Relaxed point defects in Pt4Zn5Mg3O16 (Cm)

Each is one defect in a periodic cell, named by the atoms that it adds and removes. Nearby atoms may have rearranged, and its site needn't be the most stable one. Unless it was free, the lattice is the bulk crystal's, which may come from another functional.

O in place of one Pt atom (Mg12O65Pt15Zn20, charge -3, atomic moments summing to 0.9 μB), loosely relaxed in r2SCAN:
112
Lattice="0 11.9642 0 -6.0952 5.9821 8.4818 6.1073 5.9821 8.5012" pbc="T T T"
O -0.153 1.581 1.968
O -0.383 4.607 1.977
O 0.008 10.291 2.009
O 0.006 7.61 2.065
O 1.387 3.569 3.191
Zn -0.039 12.113 3.311
Zn 0.031 5.822 3.391
O -1.675 3.006 4.113
O 1.645 8.922 4.106
O -1.628 8.954 4.101
Zn 2.966 13.382 4.142
Mg -3.019 13.423 4.249
Zn -3.089 7.46 4.32
Mg -3.004 10.478 4.272
Zn 2.991 10.487 4.295
O 1.589 11.92 4.256
O -1.659 11.951 4.269
O -1.625 5.989 4.407
O 1.671 6.031 4.377
O 1.614 14.927 4.471
Zn 0.007 8.935 5.197
Zn -0.166 14.955 5.308
Mg -1.5 11.928 6.24
Mg 1.527 11.957 6.242
O 3.071 4.645 6.325
O 3.042 7.362 6.343
O -3.052 10.589 6.323
O -3.042 13.325 6.31
O 3.067 13.314 6.327
O -3.019 4.623 6.382
O 0.016 4.621 6.445
Pt -1.525 5.979 6.412
Pt 1.571 5.986 6.387
O -3.003 7.332 6.382
O 0.018 7.337 6.442
O 0.025 10.516 6.419
O 3.081 10.606 6.376
Pt -4.538 11.959 6.358
Pt 4.57 11.97 6.376
O -0.001 13.356 6.44
Zn 3.066 14.961 7.319
Zn 3.075 8.97 7.413
Zn -3.048 14.932 7.38
Zn -3.135 8.971 7.452
O -1.324 11.953 8.333
O -1.389 5.948 8.44
O 4.745 5.949 8.381
O -4.732 5.982 8.381
O 1.442 5.961 8.429
O -4.764 8.986 8.424
Pt 0.023 10.432 8.417
O -4.649 11.995 8.394
O 1.385 11.954 8.361
O 4.699 11.988 8.383
Pt 0.023 13.455 8.423
Mg 0.003 7.407 8.499
O -1.365 8.968 8.542
Mg -6.028 10.486 8.541
O -4.702 14.949 8.537
O -1.367 14.928 8.542
O 1.407 14.938 8.548
O 4.724 14.956 8.545
Mg 0.023 16.488 8.488
O 1.396 8.95 8.556
O 4.71 8.967 8.562
Zn -3.034 11.854 9.419
Zn 3.111 11.914 9.443
Zn 3.085 17.947 9.442
Zn -3.033 18.035 9.462
O 0.052 10.323 10.494
O 0.026 13.604 10.507
O 0.026 7.536 10.557
Pt -1.523 8.935 10.594
Pt 1.533 8.912 10.607
Pt 4.563 8.999 10.603
O 2.992 10.316 10.62
O -2.766 10.449 10.649
O -3.028 13.599 10.623
O 3.058 13.607 10.611
Pt -4.554 14.916 10.587
Pt 4.585 14.923 10.602
Pt -1.519 14.96 10.598
Pt 1.551 14.967 10.604
O -3.04 16.268 10.585
O 0.016 16.304 10.561
O 3.069 16.289 10.646
O -2.904 7.539 10.658
O 3.043 7.562 10.66
Zn -0.018 11.909 11.894
Zn 0.01 17.958 11.869
O 1.625 8.912 12.608
O -1.655 8.969 12.598
O -1.621 14.972 12.596
O 1.647 14.994 12.602
Mg -3.009 10.527 12.663
Zn 3 10.497 12.788
O -1.638 12.008 12.793
O 1.642 11.967 12.773
Mg -2.995 13.454 12.767
O -1.629 17.913 12.847
O 1.672 17.924 12.833
Zn 0.013 14.964 13.733
Zn -0.029 20.927 13.679
Mg -1.478 11.986 14.762
Mg 1.53 11.986 14.778
O 0.029 10.541 14.919
O 0.036 13.393 14.913
O 0.013 16.608 14.914
O 0.022 19.309 14.896
Pt 0.029 13.499 16.943
Pt 0.02 22.417 16.914
Mg 0.018 19.383 16.961

Mg in place of one O atom (Mg13O63Pt16Zn20, charge +2), loosely relaxed in r2SCAN:
112
Lattice="0 11.9642 0 -6.0952 5.9821 8.4818 6.1073 5.9821 8.5012" pbc="T T T"
Pt -1.4 3.02 2.011
Pt 1.404 3.028 2.016
O -0.003 4.44 1.98
O -0.003 7.571 2.01
O 0.01 10.256 1.972
Zn -0.01 6.024 3.385
Mg 0.004 13.3 3.848
Zn -0.043 10.763 3.933
O -1.44 2.868 4.05
O 1.463 2.912 4.059
O 1.564 8.992 4.078
O -1.499 9.091 4.07
Mg -3.016 10.514 4.239
O -1.503 12.016 4.235
O 1.446 11.981 4.248
Mg -3.003 13.469 4.232
Mg 3.044 4.5 4.257
Zn 3.02 10.495 4.289
Zn 3.022 13.456 4.276
O -1.641 5.995 4.403
O 1.628 5.982 4.378
Zn 0.022 8.774 5.358
Zn -0.021 15.217 5.397
O -3.02 4.641 6.347
O 3.024 4.622 6.311
O 3.037 7.367 6.313
O -3.038 10.628 6.276
O 3.065 10.636 6.338
Pt -4.534 11.993 6.309
Mg -1.527 11.992 6.294
Mg 1.538 11.982 6.298
O 3.059 13.334 6.331
O -3.037 13.353 6.274
Pt -1.55 6.005 6.44
Pt 1.564 6 6.422
O -3.028 7.359 6.351
O 0.009 10.533 6.405
O 0.008 13.434 6.394
O 0.009 7.32 6.536
O 0.005 4.699 6.555
Zn -3.02 9.016 7.347
Zn 3.036 8.989 7.359
Zn -3.035 14.954 7.361
Zn 3.046 14.973 7.37
O -4.652 12.005 8.349
O -4.763 6.032 8.376
O 4.768 6.034 8.381
Pt 0.007 10.446 8.425
O -1.345 11.967 8.361
O 1.36 11.967 8.368
O 4.684 12.006 8.387
Pt 0.008 13.49 8.42
O -1.426 5.996 8.472
O 1.449 5.995 8.459
O -1.385 8.982 8.544
O 1.394 8.978 8.549
O -4.723 9.054 8.482
O 4.733 9.055 8.496
O -4.712 14.972 8.5
O -1.375 14.96 8.545
O 4.72 14.967 8.513
Mg 0.008 7.426 8.55
O 1.387 14.962 8.55
Mg 0.009 16.527 8.559
Zn -3.046 11.953 9.409
Zn 3.059 11.953 9.417
Zn -3.082 17.957 9.436
Zn 3.093 17.964 9.442
O 0.007 10.283 10.502
O 0.016 13.626 10.491
Pt -4.564 14.897 10.536
Pt 4.584 14.911 10.548
O 0.002 7.621 10.591
O -3.131 7.661 10.585
O 3.14 7.651 10.615
Pt 1.565 8.945 10.597
Pt -1.555 8.953 10.593
O -3.058 10.304 10.625
O 3.068 10.295 10.625
O -3.032 13.595 10.62
O 3.049 13.614 10.614
Pt -1.522 14.967 10.597
Pt 1.545 14.983 10.599
O -3.07 16.27 10.601
O 0.005 16.321 10.596
O 3.09 16.293 10.628
Zn -0.039 11.953 11.905
Zn 0.023 17.962 11.886
O 1.683 8.949 12.596
O -1.666 8.973 12.591
O -1.644 14.957 12.596
O 1.68 15.004 12.599
O -1.695 11.958 12.732
Mg -3.024 13.439 12.746
Zn 2.99 10.512 12.776
O 1.62 11.976 12.754
Zn 2.979 13.439 12.791
O -1.666 17.956 12.812
O 1.715 17.972 12.782
Zn 0.01 14.972 13.673
Zn 0.003 20.959 13.664
Mg -1.51 11.975 14.73
Mg 1.52 11.98 14.762
O 0.023 16.622 14.842
Pt -1.529 17.971 14.835
O 0.02 19.321 14.847
O 0.008 10.571 14.899
O 0.012 13.395 14.923
Pt 0.009 13.576 16.932
Mg 0.018 16.577 16.879
Mg 0.019 19.418 16.896
Pt 0.008 22.446 16.886

Mg in place of one O atom (Mg13O63Pt16Zn20, charge +4), loosely relaxed in r2SCAN:
112
Lattice="0 11.9642 0 -6.0952 5.9821 8.4818 6.1073 5.9821 8.5012" pbc="T T T"
Mg 0.007 4.544 0.016
Mg 0.008 7.42 0.016
O -0.026 1.589 2.065
Pt 1.523 3.016 2.142
O -0.01 4.354 2.093
O -0.009 7.614 2.095
Pt 1.528 8.948 2.142
O -0.021 10.372 2.062
Pt -1.539 3.027 2.166
Pt -1.541 8.939 2.164
Zn 0.677 11.964 3.011
Zn -0.042 5.984 3.371
O 1.628 3.008 4.138
O 1.628 8.956 4.138
O -1.655 9.069 4.157
O -1.656 14.863 4.159
Mg 3.046 4.503 4.26
O 1.647 5.983 4.269
Mg 3.046 7.461 4.261
O -1.683 5.984 4.357
Zn 3.087 10.454 4.41
O 1.743 11.962 4.417
Zn 3.086 13.472 4.41
Zn 0 9.002 5.234
Zn -0.001 14.927 5.234
Pt 1.42 5.982 6.259
O -3.057 4.614 6.38
O -0.064 4.619 6.361
O 3.039 4.673 6.403
Pt -1.584 5.983 6.377
O -0.061 7.345 6.361
O 3.042 7.282 6.404
O -3.056 7.353 6.38
O -2.986 10.625 6.35
Pt -4.505 11.965 6.404
Mg 1.548 11.962 6.372
O -2.986 13.306 6.352
O 3.111 13.302 6.45
O -0.003 10.569 6.469
O 3.112 10.62 6.45
Mg -1.5 11.965 6.541
Pt 4.613 11.962 6.455
O -0.002 13.358 6.466
Zn -3.015 8.969 7.42
Zn 3.066 8.989 7.43
Zn 3.067 14.927 7.433
Zn -3.015 14.962 7.421
Zn 3.061 5.947 8.104
O 1.271 5.98 8.326
O -4.734 5.984 8.42
O -1.432 5.983 8.404
Pt -6.065 7.525 8.45
O -4.656 11.963 8.423
O 1.366 11.965 8.446
Pt -6.061 16.406 8.449
Mg -0.052 7.446 8.464
Pt 0.021 10.439 8.476
O -1.325 11.965 8.523
O 4.714 11.964 8.491
Pt 0.021 13.489 8.476
Mg -0.054 16.483 8.462
O 1.392 8.942 8.572
O -4.702 8.979 8.557
O -1.382 8.983 8.584
O 4.728 8.971 8.607
O -4.7 14.95 8.557
O -1.381 14.946 8.583
O 1.393 14.987 8.571
O 4.73 14.961 8.607
O 4.814 17.945 8.663
Zn -3.01 17.947 9.433
Zn -3.063 11.963 9.497
Zn 3.072 11.964 9.46
O 0.018 10.27 10.529
O 0.022 13.665 10.528
Mg 4.015 17.955 10.505
O -3.074 7.625 10.646
O -0.003 7.593 10.591
Pt -1.533 8.935 10.632
Pt 1.516 8.935 10.63
O -3.06 10.289 10.642
O -3.059 13.636 10.644
Pt -1.535 14.992 10.63
Pt 1.523 15 10.627
O -3.072 16.305 10.645
O -0.004 16.336 10.588
O 3.045 10.293 10.658
O 3.046 13.637 10.656
O 3.085 7.629 10.778
O 3.09 16.309 10.77
Zn -0.007 11.966 11.846
Zn 0.079 17.946 11.917
O -1.662 8.983 12.631
O 1.52 9.039 12.627
O -1.702 11.964 12.629
O -1.661 14.944 12.631
O 1.522 14.895 12.624
Zn 2.963 10.527 12.815
O 1.587 11.966 12.799
Zn 2.963 13.405 12.814
O 1.837 17.948 12.849
Mg 2.859 16.231 12.94
O -1.555 17.944 12.918
Mg 2.857 19.666 12.943
Zn -0.074 14.973 13.758
Zn -0.077 20.922 13.76
Mg -1.366 11.969 14.511
Mg 1.537 11.966 14.796
O 0.062 16.594 14.946
O 0.06 19.298 14.944
O 0 10.544 14.968
O 0.003 13.389 14.968

Mg in place of one O atom (Mg13O63Pt16Zn20, charge -2), loosely relaxed in r2SCAN:
112
Lattice="0 11.9642 0 -6.0952 5.9821 8.4818 6.1073 5.9821 8.5012" pbc="T T T"
Mg 0.018 4.54 0.057
Mg 0.017 7.423 0.058
O 0.339 10.597 1.955
O 0.324 13.341 1.958
O 0.07 4.412 2.104
O 0.072 7.554 2.105
Mg -1.067 11.959 2.059
Pt -1.474 3.003 2.214
Pt -1.473 8.96 2.213
Zn 1.583 11.973 2.736
Zn 0.018 5.983 3.398
O 1.631 3.002 4.137
O 1.63 8.962 4.14
O -1.661 2.98 4.213
O -1.661 8.981 4.213
O -1.677 5.978 4.309
Mg 3.049 4.516 4.352
O 1.634 5.982 4.439
Mg 3.049 7.448 4.354
O 1.754 11.964 4.533
Zn 3.062 10.41 4.568
Zn 3.062 13.518 4.572
Zn -0.006 8.967 5.234
Zn -0.005 14.96 5.234
O -2.997 10.632 6.208
O -2.998 13.297 6.211
O -3.053 4.63 6.304
Pt -1.553 5.981 6.321
O -3.05 7.335 6.301
Pt -4.516 11.963 6.349
O -0.012 4.624 6.426
O 3.003 4.596 6.429
Pt 1.531 5.981 6.444
Mg 4.545 5.981 6.35
O -0.011 7.337 6.425
O 3.004 7.365 6.43
O 0.007 10.546 6.423
Mg -1.479 11.965 6.388
Mg 1.527 11.962 6.439
O 0.01 13.382 6.424
Pt 4.594 11.962 6.534
O 3.106 10.599 6.589
O 3.107 13.326 6.59
Zn -3.037 8.986 7.3
Zn -3.038 14.942 7.302
Zn 3.054 8.925 7.594
Zn 3.054 15.001 7.595
O -4.662 5.984 8.2
O -1.376 5.981 8.336
O -1.479 11.963 8.338
Pt -6.003 7.501 8.376
O -4.634 11.964 8.39
Pt -6.002 16.428 8.376
O 1.33 5.98 8.483
O 4.861 5.983 8.45
Mg -0.049 7.464 8.497
O -4.65 9.005 8.54
Pt -0.109 10.46 8.458
O 1.237 11.962 8.45
Pt -0.108 13.466 8.458
O -4.649 14.925 8.541
Mg -0.049 16.461 8.497
O 4.798 8.932 8.649
O -1.486 8.969 8.572
O 1.29 8.99 8.57
O 4.7 11.962 8.559
O 1.289 14.937 8.57
O -1.486 14.958 8.572
O 4.799 14.997 8.649
Zn -2.995 17.936 9.202
Zn -3.035 11.964 9.528
Zn 2.974 11.96 9.525
Zn 2.563 17.952 9.858
O -0.515 10.589 10.439
O -0.516 13.335 10.438
O -3.111 7.51 10.614
O -0.119 7.578 10.578
Pt 1.457 8.9 10.595
Pt -4.552 8.993 10.616
Pt -1.615 8.96 10.637
O 2.888 10.317 10.589
O 2.881 13.599 10.588
Pt -4.549 14.937 10.618
Pt -1.615 14.965 10.638
Pt 1.456 15.022 10.594
O -0.118 16.347 10.576
O -3.105 16.419 10.619
O -3.125 10.357 10.715
O -3.125 13.569 10.717
O 3.642 16.703 10.939
O 3.648 19.185 10.945
Zn -0.132 11.962 11.857
Zn -0.038 17.944 11.884
O -1.691 8.971 12.646
O 1.523 8.979 12.622
O 1.525 14.946 12.622
O -1.691 14.956 12.647
Zn 2.924 10.514 12.682
O 1.54 11.962 12.725
Zn 2.929 13.41 12.676
Mg 2.891 16.286 12.738
Mg 2.891 19.604 12.741
O 1.714 17.945 12.806
O -1.723 11.964 12.878
O -1.603 17.945 12.993
Zn -0.053 14.967 13.716
Zn -0.055 20.924 13.717
Mg 1.478 11.966 14.661
O -0.043 10.522 14.901
O -0.042 13.406 14.902
O 0.043 16.594 14.97
O 0.042 19.296 14.969

Mg in place of one O atom (Mg13O63Pt16Zn20, charge -4), loosely relaxed in r2SCAN:
112
Lattice="0 11.9642 0 -6.0952 5.9821 8.4818 6.1073 5.9821 8.5012" pbc="T T T"
Mg -0.03 4.625 0.116
Mg 0.01 7.492 0.086
O 0.594 10.879 1.932
O 0.075 1.682 1.994
O -0.588 4.814 2.002
O 0.04 7.672 2.128
Mg -1.059 11.854 2.098
Pt -1.515 3.053 2.208
Pt -1.48 9.05 2.205
Zn 1.614 12.444 2.682
Zn -0.043 6.026 3.381
O -1.663 3.033 4.211
O 1.65 3.016 4.155
O -1.682 9.042 4.208
O 1.636 8.959 4.167
Mg 3.054 4.5 4.334
Mg 3.038 7.44 4.342
O -1.716 6.001 4.364
O 1.605 5.975 4.415
Zn 3.041 10.466 4.434
O 1.701 11.978 4.46
Zn 3.104 13.508 4.513
Zn -0.033 8.954 5.193
Zn 0.026 14.948 5.219
O -3.026 10.616 6.207
O -2.983 13.287 6.232
Pt -1.556 5.963 6.343
O -3.038 7.334 6.298
O -3.062 4.614 6.353
O -0.003 4.601 6.426
O 3.014 4.591 6.428
Pt 1.532 5.966 6.428
Mg 4.554 5.978 6.358
O -0.015 7.319 6.411
O 3.004 7.356 6.418
O 0.002 10.515 6.411
Mg -1.486 11.916 6.382
Pt -4.525 11.969 6.367
Mg 1.522 11.955 6.381
O -0.008 13.349 6.397
O 3.104 10.616 6.511
Pt 4.589 11.983 6.495
O 3.1 13.343 6.537
Zn -3.078 8.971 7.325
Zn -3.013 14.922 7.346
Zn 3.024 8.959 7.514
Zn 3.091 14.989 7.607
O -4.624 6.103 8.239
O -1.341 5.895 8.336
O -1.479 11.891 8.329
Pt -6.029 7.59 8.394
Pt -0.111 10.392 8.446
O 1.251 11.873 8.412
O -4.643 12.014 8.415
Pt -0.09 13.388 8.444
Pt -5.952 16.517 8.405
O 4.874 6.041 8.476
Mg -0.062 7.402 8.478
O -4.696 9.11 8.523
O 4.669 12.069 8.471
Mg 0.007 16.407 8.503
O 1.367 17.912 8.471
O -1.492 8.891 8.562
O 1.296 8.929 8.555
O 4.724 8.989 8.63
O -1.445 14.897 8.57
O 1.313 14.856 8.568
O -4.619 14.995 8.567
O 4.835 15.081 8.65
Zn -2.929 17.805 9.283
Zn 3.054 11.881 9.534
Zn -3.029 11.936 9.552
Zn 2.553 18.176 9.884
O -0.473 10.498 10.432
O -0.523 13.231 10.414
O -0.063 7.507 10.545
Pt 1.478 8.804 10.584
Pt -1.601 8.862 10.63
Pt -4.562 9.103 10.611
O 2.953 10.17 10.627
O 2.677 13.346 10.648
Pt -1.58 14.901 10.637
Pt 1.448 14.912 10.599
Pt -4.536 15 10.646
O -0.075 16.304 10.564
O -3.035 10.332 10.716
O -3.155 13.551 10.721
O -2.998 16.337 10.671
O -2.635 19.058 10.762
O 3.513 16.736 10.9
O 3.76 19.178 11.036
Zn -0.134 11.899 11.842
Zn -0.064 17.898 11.836
O 1.534 8.932 12.612
O -1.65 8.962 12.64
Zn 2.922 13.38 12.634
O -1.688 14.929 12.647
O 1.506 14.901 12.637
Zn 2.911 10.516 12.732
Mg 2.847 16.271 12.714
O 1.498 11.888 12.786
O 1.695 17.941 12.823
Mg 2.914 19.585 12.777
O -1.725 11.958 12.885
O -1.582 17.901 12.982
Zn -0.066 14.976 13.726
Zn -0.039 20.937 13.729
Mg 1.488 11.986 14.708
O -0.045 10.527 14.925
O -0.022 13.412 14.924
O 0.033 16.611 14.987
O 0.046 19.317 14.981

Mg in place of one O atom (Mg13O63Pt16Zn20, charge +1, atomic moments summing to 1 μB), loosely relaxed in r2SCAN:
112
Lattice="0 11.9642 0 -6.0952 5.9821 8.4818 6.1073 5.9821 8.5012" pbc="T T T"
Pt -1.43 2.963 2.02
Pt 1.431 2.974 2.025
O -0.004 4.399 1.995
O -0.002 7.568 2.018
O 0.01 10.255 1.978
Zn -0.002 5.949 3.353
Mg 0 13.308 3.756
Zn -0.048 10.768 3.943
O 1.485 2.903 4.074
O 1.569 8.996 4.082
O -1.499 9.099 4.074
O -1.461 14.824 4.065
Mg -3.02 10.518 4.242
O -1.509 12.021 4.227
O 1.44 11.987 4.237
Mg -3.017 13.475 4.23
Zn 3.023 10.501 4.291
Zn 3.032 13.466 4.274
O -1.631 6.006 4.395
O 1.631 5.988 4.371
Zn 0.025 8.766 5.351
Zn -0.015 15.195 5.377
O -3.018 4.639 6.33
O 3.025 4.619 6.299
O 3.032 7.369 6.316
O -3.036 10.627 6.279
O 3.059 10.634 6.34
Pt -4.536 11.987 6.323
Mg -1.526 12.002 6.282
Mg 1.534 11.992 6.284
O 3.065 13.333 6.332
O -3.045 13.353 6.274
Pt -1.549 6.001 6.43
Pt 1.565 5.996 6.412
O -3.022 7.36 6.351
O 0.008 10.533 6.388
Pt 4.567 11.983 6.366
O 0.008 13.433 6.399
O 0.006 4.688 6.538
O 0.011 7.315 6.533
Zn -3.032 9.015 7.361
Zn 3.044 8.988 7.374
Zn -3.036 14.959 7.353
Zn 3.047 14.976 7.366
O -1.341 11.983 8.34
O 1.356 11.982 8.347
O -4.756 6.016 8.377
O 1.446 5.991 8.448
O 4.758 6.014 8.38
Pt 0.006 10.461 8.412
O -4.649 11.998 8.36
O 4.68 11.998 8.398
Pt 0.007 13.499 8.416
O -1.425 5.992 8.461
O -4.718 9.024 8.491
O -1.379 8.99 8.538
O 1.387 8.987 8.545
O 4.722 9.028 8.505
O -4.709 14.964 8.504
O -1.379 14.968 8.545
O 4.718 14.959 8.518
Mg 0.008 16.528 8.549
Mg 0.007 7.427 8.551
O 1.39 14.97 8.551
Zn -3.032 11.936 9.42
Zn 3.045 11.939 9.431
Zn -3.076 17.966 9.438
Zn 3.085 17.971 9.443
O 0.008 10.312 10.488
O 0.015 13.635 10.493
Pt -4.565 14.896 10.541
O -3.077 7.649 10.595
O 0.003 7.599 10.582
O 3.085 7.637 10.622
Pt -1.54 8.972 10.588
Pt 1.551 8.964 10.595
O -2.949 10.394 10.637
O 2.965 10.382 10.642
O -3.027 13.605 10.622
O 3.045 13.624 10.616
Pt 4.587 14.91 10.555
Pt -1.521 14.975 10.598
Pt 1.543 14.992 10.601
O -3.072 16.274 10.602
O 0.004 16.331 10.591
O 3.092 16.296 10.631
Zn -0.04 11.954 11.901
Zn 0.02 17.979 11.878
O -1.65 8.982 12.59
O 1.669 8.956 12.597
O -1.64 14.966 12.598
O 1.678 15.01 12.601
Mg -3.039 10.494 12.711
Zn 2.993 10.529 12.74
Mg -3.019 13.442 12.748
O -1.682 11.978 12.754
O 1.608 11.992 12.773
Zn 2.976 13.437 12.79
O -1.661 17.956 12.823
O 1.707 17.969 12.794
Zn 0.011 14.964 13.689
Zn 0.005 20.956 13.669
Mg -1.508 11.978 14.736
Mg 1.52 11.98 14.767
O 0.008 10.565 14.907
O 0.014 13.387 14.917
O 0.022 16.614 14.868
O 0.018 19.317 14.861
Pt 0.004 13.558 16.937
Mg 0.019 16.553 16.924
Mg 0.019 19.405 16.909
Pt 0.009 22.437 16.891

Mg in place of one O atom (Mg13O63Pt16Zn20, charge -1, atomic moments summing to 0.9 μB), loosely relaxed in r2SCAN:
112
Lattice="0 11.9642 0 -6.0952 5.9821 8.4818 6.1073 5.9821 8.5012" pbc="T T T"
Mg 0.016 4.561 0.027
Mg 0.023 7.437 0.045
O 0.375 10.66 1.949
O 0.148 1.554 1.997
Mg -1.084 11.94 2.019
Pt 1.527 3.051 2.123
O 0.01 4.415 2.086
O 0.069 7.565 2.101
Pt -1.479 2.966 2.174
Pt -1.465 8.946 2.214
Zn 1.555 12.031 2.737
Zn 0 6.002 3.408
O 1.622 3.024 4.126
O 1.63 8.985 4.141
O -1.653 8.957 4.211
O -1.635 14.894 4.168
O -1.688 5.949 4.315
Mg 3.045 4.529 4.352
O 1.624 5.991 4.429
Mg 3.041 7.461 4.353
Zn 3.06 10.439 4.541
O 1.745 12.002 4.534
Zn 3.065 13.541 4.575
Zn -0.003 8.97 5.24
Zn 0.003 14.949 5.245
O -2.994 10.625 6.215
O -2.986 13.287 6.208
O -3.05 4.616 6.323
Pt -1.552 5.974 6.327
Mg 4.539 5.978 6.345
O -3.053 7.325 6.305
Pt -4.513 11.961 6.342
O -0.014 4.617 6.422
O 3.002 4.595 6.425
Pt 1.527 5.978 6.438
O -0.015 7.333 6.423
O 3 7.365 6.423
O 0.017 10.543 6.442
Mg -1.473 11.953 6.405
Mg 1.528 11.969 6.448
O 0.012 13.378 6.442
Pt 4.595 11.971 6.521
O 3.103 10.615 6.569
O 3.11 13.333 6.591
Zn -3.037 8.981 7.3
Zn -3.032 14.918 7.309
Zn 3.017 8.938 7.549
Zn 3.058 15.006 7.595
O -4.676 6.017 8.23
O -1.374 5.98 8.342
O 4.856 5.993 8.449
O -4.635 11.974 8.383
O -1.467 11.953 8.359
Pt -5.996 16.444 8.376
O 1.325 5.975 8.476
Mg -0.047 7.464 8.495
O -4.672 9.029 8.53
Pt -0.101 10.448 8.476
O 1.258 11.944 8.481
Pt -0.098 13.457 8.476
O -4.646 14.942 8.544
Mg -0.05 16.453 8.492
O -1.487 8.968 8.575
O 1.301 8.982 8.59
O 4.768 8.954 8.616
O 4.705 11.969 8.551
O -1.476 14.941 8.575
O 1.296 14.933 8.582
O 4.805 15.007 8.649
Zn -2.988 17.927 9.217
Zn 3.007 11.945 9.518
Zn -3.044 11.982 9.52
Zn 2.53 17.851 9.865
O -0.498 10.567 10.458
O -0.51 13.333 10.456
O -3.168 7.525 10.6
O -0.109 7.611 10.585
Pt 1.484 8.882 10.612
Pt -1.622 8.961 10.637
O 3.055 10.176 10.608
O 2.878 13.579 10.596
Pt -4.553 14.961 10.62
Pt -1.611 14.969 10.639
Pt 1.459 15.011 10.601
O -0.101 16.341 10.578
O -3.095 16.427 10.632
O -3.121 10.364 10.706
O -3.133 13.583 10.717
O 3.635 19.173 10.908
O 3.652 16.692 10.962
Zn -0.134 11.96 11.878
Zn -0.031 17.941 11.885
O -1.69 8.988 12.642
O 1.547 8.958 12.63
O 1.528 14.923 12.62
O -1.691 14.965 12.645
Zn 2.927 10.48 12.732
O 1.554 11.924 12.712
Zn 2.925 13.395 12.684
Mg 2.9 19.566 12.741
Mg 2.9 16.261 12.756
O 1.722 17.924 12.798
O -1.729 11.975 12.875
O -1.604 17.966 12.98
Zn -0.054 14.966 13.708
Zn -0.049 20.925 13.711
Mg 1.489 11.954 14.669
O -0.039 10.523 14.902
O -0.022 13.393 14.902
O 0.041 16.597 14.951
O 0.049 19.298 14.958
Pt 0.083 13.512 16.868

Mg in place of one O atom (Mg13O63Pt16Zn20, charge -3, atomic moments summing to 0.9 μB), loosely relaxed in r2SCAN:
112
Lattice="0 11.9642 0 -6.0952 5.9821 8.4818 6.1073 5.9821 8.5012" pbc="T T T"
Mg -0.032 4.617 0.104
Mg 0.023 7.479 0.062
O 0.066 1.667 1.993
O -0.592 4.801 1.997
O 0.491 10.774 1.96
Pt 1.525 3.107 2.132
O 0.043 7.641 2.114
Mg -1.064 11.906 2.086
Pt -1.523 3.056 2.204
Pt -1.497 9.003 2.19
Zn 1.603 12.405 2.677
Zn -0.044 5.999 3.391
O -1.666 3.036 4.206
O 1.643 3.003 4.156
O -1.666 9.048 4.194
O 1.631 8.953 4.155
Mg 3.047 4.491 4.331
Mg 3.036 7.435 4.342
O -1.723 6.018 4.363
O 1.603 5.971 4.414
Zn 3.037 10.458 4.439
O 1.679 11.957 4.453
Zn 3.091 13.493 4.497
Zn -0.02 8.96 5.212
Zn 0.02 14.941 5.223
O -3.014 10.62 6.21
O -2.985 13.288 6.234
Pt -1.557 5.964 6.347
O -3.043 7.334 6.328
O -3.066 4.618 6.355
O -0.007 4.602 6.422
O 3.011 4.595 6.418
Pt 1.529 5.966 6.425
Mg 4.547 5.98 6.353
O -0.017 7.319 6.413
O 2.999 7.356 6.415
O 0.006 10.52 6.429
Mg -1.484 11.927 6.408
Pt -4.522 11.966 6.36
Mg 1.52 11.954 6.387
O -0.006 13.349 6.414
O 3.101 10.616 6.509
Pt 4.588 11.979 6.486
O 3.095 13.333 6.522
Zn -3.077 8.985 7.339
Zn -3.013 14.921 7.344
Zn 3.016 8.96 7.508
Zn 3.079 14.987 7.561
O -1.337 5.895 8.338
O -4.65 6.073 8.261
O -1.469 11.907 8.355
O -4.641 12.002 8.407
Pt -5.976 16.499 8.405
O 4.859 6.032 8.477
Mg -0.061 7.407 8.479
O -4.703 9.097 8.524
Pt -0.102 10.404 8.464
O 1.278 11.89 8.452
O 4.676 12.072 8.463
Pt -0.078 13.398 8.461
Mg 0.007 16.405 8.498
O 1.366 17.91 8.471
O -1.483 8.907 8.564
O 1.298 8.935 8.561
O 4.72 8.985 8.625
O -1.443 14.895 8.573
O 1.331 14.863 8.576
O -4.629 14.99 8.559
O 4.818 15.054 8.629
Zn -2.93 17.807 9.267
Zn 3.085 11.906 9.545
Zn -3.042 11.915 9.553
Zn 2.566 18.201 9.854
O -0.485 10.5 10.445
O -0.493 13.254 10.433
O -0.058 7.516 10.549
Pt 1.479 8.821 10.587
Pt -1.606 8.858 10.631
O 2.958 10.19 10.629
O 2.883 13.509 10.637
Pt -1.588 14.896 10.637
Pt 1.483 14.944 10.606
Pt -4.543 14.989 10.637
O -0.078 16.274 10.571
O -3.045 10.317 10.717
O -3.158 13.55 10.714
O -3.029 16.326 10.655
O -2.647 19.046 10.755
O 3.561 16.719 10.88
O 3.734 19.184 11.039
Zn -0.068 17.906 11.836
Zn -0.143 11.891 11.854
O -1.659 8.95 12.639
O 1.531 8.957 12.616
O -1.687 14.923 12.642
O 1.53 14.924 12.641
Zn 2.913 10.524 12.742
Zn 2.921 13.414 12.706
Mg 2.868 16.298 12.72
O 1.519 11.93 12.754
O 1.698 17.947 12.815
Mg 2.901 19.6 12.785
O -1.731 11.951 12.882
O -1.59 17.889 12.975
Zn -0.061 14.978 13.72
Zn -0.048 20.933 13.724
Mg 1.484 11.983 14.703
O -0.042 10.531 14.927
O -0.021 13.41 14.921
O 0.034 16.609 14.979
O 0.047 19.31 14.966
Pt 0.069 13.566 16.892
